Computed properties of LaCePt8 (P4/nmm)

LaCePt8 was derived from LaAu4 (I4/mmm; itself a constructed crystal) by replacing Au by Pt, then making a 2 + 2 superlattice of La and Ce (001) planes.

VASP relaxed the cell in r2SCAN, with PBE PAW potentials (La, Ce, Pt), a 500 eV cutoff, Gaussian smearing of 0.1 eV. A copy was also relaxed with PBEsol (VASP) and LDA+SOC (our DFT code).

Computing times, on virtual CPUs of a shared AMD EPYC server
Method | k-points | One run
r2SCAN (VASP) | 5×5×4 | not given
PBEsol (VASP) | 5×5×4 | not given
LDA+SOC (our DFT code) | 5×5×4 | 2.8 min on 16 CPUs
One run is the wall time to compute the 20-atom cell from scratch, at fixed geometry with those k-points, plus any analysis of its bands, orbitals and charges, which differs between methods.

Optical values are for the mean permittivity over polarisations, from direct transitions, broadened by 0.1 eV or more, and lack excitons, local fields and phonons. They have a k-mesh of their own (8×8×6), which can leave them a few per cent off. Free electrons have Gaussian fillings of 0.2 eV here, and an assumed damping of 0.1 eV. In tests on known metals, the reflectance of orange or red light was typically 5 points off, but up to 30 in coloured ones such as copper and gold.

Formation energy (eV/atom): r2SCAN gives −0.612, PBEsol gives −0.503, LDA+SOC gives −0.470
Volume per atom (Å³): r2SCAN gives 18.87, PBEsol gives 18.31, LDA+SOC gives 17.94
Reflectance at 589 nm (%): r2SCAN gives 59.0, PBEsol gives 59.5
Refractive index at 589 nm: r2SCAN gives 3.62, PBEsol gives 3.76

It has no band gap in r2SCAN, and the states at the Fermi level are mainly Pt d.

At 0 K, PBEsol in our DFT code finds no imaginary vibration at the zone centre.

The crystal is tetragonal (P4/nmm). Its primitive cell in POSCAR format:
LaCePt8
1.0
6.4334 0 0
0 6.4334 0
0 0 9.119
Ce La Pt
2 2 16
Direct
0 0 0.0004
0.5 0.5 0.2496
0 0 0.5037
0.5 0.5 0.7463
0.7996 0.5 0.0056
0.8001 0.5 0.4898
0.2996 0 0.2444
0.3001 0 0.7602
0.2004 0.5 0.0056
0.1999 0.5 0.4898
0.7004 0 0.2444
0.6999 0 0.7602
0.5 0.7996 0.0056
0.5 0.8001 0.4898
0 0.2996 0.2444
0 0.3001 0.7602
0.5 0.2004 0.0056
0.5 0.1999 0.4898
0 0.7004 0.2444
0 0.6999 0.7602